Relaxed point defects in TmVO4 (I41/amd)

Each is one defect in a periodic cell, named by the atoms that it adds and removes. Nearby atoms may have rearranged, and its site needn't be the most stable one. Unless it was free, the lattice is the bulk crystal's, which may come from another functional.

N in place of one O atom (NO127Tm32V32, charge +2, atomic moments summing to 0.7 μB), loosely relaxed in r2SCAN:
192
Lattice="-14.051 0 0 0 -14.051 0 -7.0255 -7.0255 12.4294" pbc="T T T"
O -11.857 -8.756 0.288
O -9.229 -8.793 0.32
O -4.821 -8.79 0.311
O -2.192 -8.753 0.301
O -9.229 -1.753 0.316
O -11.864 -1.73 0.331
O -4.819 -1.746 0.316
O -2.185 -1.733 0.33
V -10.6 -12.286 0.748
Tm -14.05 -8.541 0.656
V -3.448 -12.287 0.75
Tm -7.025 -8.77 0.764
V -10.553 -5.255 0.78
V -3.509 -5.257 0.779
Tm -14.05 -1.831 0.795
Tm -7.025 -1.74 0.786
N -14.067 -11.896 1.138
O -7.027 -13.589 1.224
O -7.022 -10.967 1.226
O -7.026 -6.576 1.222
O -14.054 -6.469 1.164
O -14.053 -3.901 1.237
O -7.024 -3.945 1.233
O -14.024 -10.62 1.498
O -10.547 -13.6 1.845
O -3.496 -13.591 1.864
O -10.687 -10.985 1.871
O -3.368 -10.977 1.861
O -10.539 -6.574 1.876
O -3.518 -6.571 1.882
O -10.564 -3.944 1.88
O -3.495 -3.94 1.871
V -7.024 -12.28 2.319
Tm -10.518 -8.77 2.308
Tm -3.534 -8.767 2.311
V -7.024 -5.264 2.319
V -14.05 -5.223 2.334
Tm -10.534 -1.746 2.33
Tm -3.517 -1.742 2.33
O -15.361 -8.582 2.733
O -12.743 -8.566 2.718
O -8.343 -8.788 2.769
O -5.712 -8.785 2.768
O -15.345 -1.657 2.769
O -12.757 -1.669 2.778
O -8.34 -1.734 2.765
O -5.711 -1.728 2.77
V -14.045 -11.799 2.986
O -8.338 -12.276 3.418
O -5.712 -12.281 3.421
O -15.358 -5.302 3.422
O -12.744 -5.302 3.424
O -8.341 -5.264 3.413
O -5.71 -5.265 3.416
O -15.381 -12.612 3.542
O -12.717 -12.637 3.518
V -14.045 -8.769 3.774
V -14.055 -15.792 3.901
V -7.028 -15.78 3.865
Tm -10.487 -12.314 3.888
Tm -3.563 -12.308 3.892
V -7.027 -8.788 3.866
Tm -10.532 -5.276 3.881
Tm -3.52 -5.268 3.882
O -10.518 -14.501 4.333
O -10.573 -10.105 4.315
O -3.479 -10.099 4.305
O -10.541 -7.482 4.347
O -10.552 -3.075 4.333
O -3.493 -3.064 4.313
O -3.524 -14.492 4.354
O -14.031 -10.45 4.379
O -3.507 -7.476 4.362
O -7.025 -7.47 4.946
O -14.058 -3.121 4.904
O -7.026 -3.052 4.939
O -7.031 -14.474 4.978
O -7.023 -10.091 4.98
O -14.054 -14.571 5.114
O -14.048 -7.638 5.05
V -10.54 -15.816 5.435
V -3.503 -15.818 5.435
Tm -7.027 -12.282 5.436
V -10.554 -8.804 5.435
V -3.492 -8.806 5.438
Tm -14.054 -5.321 5.438
Tm -7.027 -5.259 5.364
Tm -14.053 -12.481 5.697
O -16.249 -12.265 5.926
O -11.855 -12.28 5.91
O -9.224 -12.285 5.891
O -4.829 -12.28 5.884
O -16.245 -5.273 5.874
O -11.864 -5.286 5.873
O -9.23 -5.269 5.881
O -4.825 -5.261 5.877
O -16.243 -15.819 6.541
O -11.856 -15.809 6.535
O -9.226 -15.815 6.53
O -4.822 -15.82 6.525
O -16.209 -8.839 6.519
O -11.884 -8.829 6.524
O -9.238 -8.806 6.537
O -4.806 -8.807 6.544
Tm -7.025 -15.776 6.948
Tm -14.05 -15.859 7.029
V -17.58 -12.281 7.005
V -10.532 -12.284 7.002
Tm -7.023 -8.785 6.964
V -17.559 -5.273 6.974
V -10.55 -5.273 6.975
Tm -14.049 -8.746 7.115
O -7.023 -17.983 7.338
O -7.022 -6.585 7.337
O -14.046 -18.031 7.419
O -7.021 -13.591 7.443
O -14.05 -10.993 7.426
O -7.025 -10.958 7.444
O -14.051 -6.583 7.456
O -14.057 -13.63 7.592
O -17.548 -18.012 8.076
O -10.563 -18.009 8.072
O -17.567 -13.603 8.088
O -10.542 -13.601 8.092
O -17.581 -10.976 8.112
O -10.538 -10.976 8.105
O -17.542 -6.592 8.068
O -10.559 -6.59 8.071
V -7.022 -5.258 8.391
Tm -17.556 -15.811 8.531
Tm -10.546 -15.81 8.533
V -7.025 -12.273 8.536
V -14.058 -12.25 8.625
Tm -17.565 -8.779 8.556
Tm -10.538 -8.78 8.552
V -14.046 -5.263 8.554
O -15.366 -15.827 9.004
O -12.738 -15.826 9.007
O -8.336 -15.813 8.972
O -5.713 -15.817 8.975
O -15.361 -8.768 9.024
O -12.738 -8.766 9.028
O -8.331 -8.709 9.035
O -5.72 -8.708 9.034
O -8.342 -19.309 9.495
O -5.705 -19.311 9.499
O -8.341 -12.259 9.633
O -5.716 -12.26 9.639
O -15.358 -19.304 9.651
O -12.739 -19.309 9.655
O -15.376 -12.231 9.692
O -12.74 -12.239 9.692
Tm -17.551 -19.314 10.071
Tm -10.546 -19.318 10.071
V -14.054 -15.794 10.104
V -7.026 -15.79 10.06
Tm -17.585 -12.284 10.115
Tm -10.526 -12.287 10.112
V -14.051 -8.759 10.137
V -7.025 -8.709 10.134
O -17.578 -17.12 10.535
O -10.514 -17.125 10.54
O -17.553 -14.489 10.542
O -10.545 -14.493 10.541
O -10.54 -7.462 10.55
O -17.582 -10.081 10.562
O -10.523 -10.085 10.559
O -17.557 -7.456 10.55
O -7.027 -14.433 11.12
O -14.052 -17.103 11.205
O -7.029 -17.066 11.222
O -14.057 -14.469 11.189
O -14.051 -10.075 11.22
O -7.026 -10.053 11.19
O -14.054 -7.44 11.218
Tm -7.026 -19.3 11.325
O -7.026 -7.447 11.351
V -17.558 -15.805 11.634
V -10.536 -15.808 11.636
Tm -7.03 -12.239 11.614
Tm -14.05 -19.292 11.669
Tm -14.056 -12.279 11.694
V -17.572 -8.766 11.656
V -10.528 -8.77 11.654
O -9.19 -19.356 12.028
O -18.915 -19.348 12.033
O -16.277 -19.269 12.123
O -11.825 -19.279 12.13
O -18.89 -12.283 12.103
O -16.261 -12.278 12.122
O -11.85 -12.282 12.119
O -9.222 -12.287 12.102
